Relaxed surfaces of La2Ru5Ga2 (R-3m)

Miller indices refer to the conventional cell with roughly a = 5.5 Å, c = 36.9 Å. A slab's termination, or an adsorbate's site, needn't be the most stable one. Unless it was free, the lattice is the bulk crystal's, which may come from another functional.

A (0001) slab (16 Ga, 16 La and 40 Ru atoms), relaxed in RPBE with the first 54 atoms held:
72
Lattice="5.5679 0 0 0 9.6439 0 0 0 40.6198" pbc="T T F"
Ga 2.784 1.607 12.021
Ga 0 3.215 11.981
Ga 0 6.429 12.021
Ga 2.784 8.037 11.981
La 0 0 12.161
La 2.784 4.822 12.161
Ru 2.784 0 14.065
Ru 1.392 2.411 14.065
Ru 4.176 2.411 14.065
Ru 0 4.822 14.065
Ru 1.392 7.233 14.065
Ru 4.176 7.233 14.065
La 0 0 15.969
La 2.784 4.822 15.969
Ga 2.784 1.607 16.149
Ga 0 3.215 16.109
Ga 0 6.429 16.149
Ga 2.784 8.037 16.109
Ru 1.374 2.421 18.173
Ru 4.194 2.421 18.173
Ru 0 4.802 18.173
Ru 1.41 7.243 18.173
Ru 4.158 7.243 18.173
Ru 2.784 9.624 18.173
La 0 0 19.58
La 2.784 4.822 19.58
Ru 2.784 1.607 20.31
Ru 0 6.429 20.31
La 0 3.215 21.039
La 2.784 8.037 21.039
Ru 1.374 0.793 22.447
Ru 4.194 0.793 22.447
Ru 2.784 3.235 22.447
Ru 1.41 5.615 22.447
Ru 4.158 5.615 22.447
Ru 0 8.057 22.447
Ga 0 0 24.511
Ga 2.784 1.607 24.471
Ga 2.784 4.822 24.511
Ga 0 6.429 24.471
La 0 3.215 24.651
La 2.784 8.037 24.651
Ru 1.392 0.804 26.555
Ru 4.176 0.804 26.555
Ru 2.784 3.215 26.555
Ru 1.392 5.626 26.555
Ru 4.176 5.626 26.555
Ru 0 8.037 26.555
La 0 3.215 28.459
La 2.784 8.037 28.459
Ga 0 0 28.639
Ga 2.784 1.607 28.599
Ga 2.784 4.822 28.639
Ga 0 6.429 28.599
Ru 2.784 7.951 8.153
La 0 9.591 8.35
La 2.784 4.409 8.593
Ru 2.784 0.054 9.86
Ru 1.324 7.125 9.893
Ru 4.244 7.125 9.893
Ru 1.302 2.22 9.981
Ru 4.266 2.22 9.981
Ru 0 4.804 10.017
Ru 1.302 0.995 30.639
Ru 4.266 0.995 30.639
Ru 0 8.054 30.602
Ru 1.324 5.733 30.727
Ru 4.243 5.733 30.727
Ru 2.784 3.16 30.76
La 2.784 8.451 32.027
La 0 3.267 32.27
Ru 2.784 4.906 32.467

A (0001) slab with N added as an adsorbate (16 Ga, 16 La, 1 N and 40 Ru atoms, net moment 0.3 μB), relaxed in RPBE with the first 63 atoms held:
73
Lattice="5.5679 0 0 0 9.6439 0 0 0 40.6198" pbc="T T F"
Ru 2.784 7.947 6.904
La 0 9.575 7.097
La 2.784 4.4 7.344
Ru 2.784 0.052 8.609
Ru 1.327 7.118 8.645
Ru 4.241 7.118 8.645
Ru 1.299 2.211 8.731
Ru 4.269 2.211 8.731
Ru 0 4.8 8.765
Ga 0 3.215 10.731
Ga 2.784 8.037 10.731
Ga 2.784 1.607 10.771
Ga 0 6.429 10.771
La 0 0 10.911
La 2.784 4.822 10.911
Ru 2.784 0 12.815
Ru 1.392 2.411 12.815
Ru 4.176 2.411 12.815
Ru 0 4.822 12.815
Ru 1.392 7.233 12.815
Ru 4.176 7.233 12.815
La 0 0 14.719
La 2.784 4.822 14.719
Ga 2.784 1.607 14.899
Ga 0 3.215 14.859
Ga 0 6.429 14.899
Ga 2.784 8.037 14.859
Ru 1.374 2.421 16.923
Ru 4.194 2.421 16.923
Ru 0 4.802 16.923
Ru 1.41 7.243 16.923
Ru 4.158 7.243 16.923
Ru 2.784 9.624 16.923
La 0 0 18.33
La 2.784 4.822 18.33
Ru 2.784 1.607 19.06
Ru 0 6.429 19.06
La 0 3.215 19.789
La 2.784 8.037 19.789
Ru 1.374 0.793 21.197
Ru 4.194 0.793 21.197
Ru 2.784 3.235 21.197
Ru 1.41 5.615 21.197
Ru 4.158 5.615 21.197
Ru 0 8.057 21.197
Ga 2.784 1.607 23.221
Ga 0 6.429 23.221
Ga 0 0 23.261
Ga 2.784 4.822 23.261
La 0 3.215 23.401
La 2.784 8.037 23.401
Ru 1.392 0.804 25.305
Ru 4.176 0.804 25.305
Ru 2.784 3.215 25.305
Ru 1.392 5.626 25.305
Ru 4.176 5.626 25.305
Ru 0 8.037 25.305
La 0 3.215 27.209
La 2.784 8.037 27.209
Ga 2.784 1.607 27.349
Ga 0 6.429 27.349
Ga 0 0 27.389
Ga 2.784 4.822 27.389
Ru 1.41 0.816 29.431
Ru 4.157 0.819 29.394
Ru 0.143 8.011 29.42
Ru 2.787 3.138 29.471
Ru 4.296 5.597 29.466
Ru 1.311 5.668 29.505
N 5.552 0.004 30.581
La 3.154 8.139 30.917
La 0.042 2.929 30.977
Ru 2.801 4.819 31.222

A (0001) slab (16 Ga, 16 La and 40 Ru atoms, net moment 0.1 μB), relaxed in RPBE with the first 63 atoms held:
72
Lattice="5.5679 0 0 0 9.6439 0 0 0 40.6198" pbc="T T F"
Ru 2.784 7.947 6.904
La 0 9.575 7.097
La 2.784 4.4 7.344
Ru 2.784 0.052 8.609
Ru 1.327 7.118 8.645
Ru 4.241 7.118 8.645
Ru 1.299 2.211 8.731
Ru 4.269 2.211 8.731
Ru 0 4.8 8.765
Ga 0 3.215 10.731
Ga 2.784 8.037 10.731
Ga 2.784 1.607 10.771
Ga 0 6.429 10.771
La 0 0 10.911
La 2.784 4.822 10.911
Ru 2.784 0 12.815
Ru 1.392 2.411 12.815
Ru 4.176 2.411 12.815
Ru 0 4.822 12.815
Ru 1.392 7.233 12.815
Ru 4.176 7.233 12.815
La 0 0 14.719
La 2.784 4.822 14.719
Ga 2.784 1.607 14.899
Ga 0 3.215 14.859
Ga 0 6.429 14.899
Ga 2.784 8.037 14.859
Ru 1.374 2.421 16.923
Ru 4.194 2.421 16.923
Ru 0 4.802 16.923
Ru 1.41 7.243 16.923
Ru 4.158 7.243 16.923
Ru 2.784 9.624 16.923
La 0 0 18.33
La 2.784 4.822 18.33
Ru 2.784 1.607 19.06
Ru 0 6.429 19.06
La 0 3.215 19.789
La 2.784 8.037 19.789
Ru 1.374 0.793 21.197
Ru 4.194 0.793 21.197
Ru 2.784 3.235 21.197
Ru 1.41 5.615 21.197
Ru 4.158 5.615 21.197
Ru 0 8.057 21.197
Ga 2.784 1.607 23.221
Ga 0 6.429 23.221
Ga 0 0 23.261
Ga 2.784 4.822 23.261
La 0 3.215 23.401
La 2.784 8.037 23.401
Ru 1.392 0.804 25.305
Ru 4.176 0.804 25.305
Ru 2.784 3.215 25.305
Ru 1.392 5.626 25.305
Ru 4.176 5.626 25.305
Ru 0 8.037 25.305
La 0 3.215 27.209
La 2.784 8.037 27.209
Ga 2.784 1.607 27.349
Ga 0 6.429 27.349
Ga 0 0 27.389
Ga 2.784 4.822 27.389
Ru 0.376 8.006 29.342
Ru 1.519 0.663 29.39
Ru 4.241 0.865 29.398
Ru 2.868 3.142 29.461
Ru 4.371 5.549 29.461
Ru 1.389 5.676 29.522
La 3.466 8.122 30.847
La 0.204 2.835 30.916
Ru 2.836 4.807 31.223
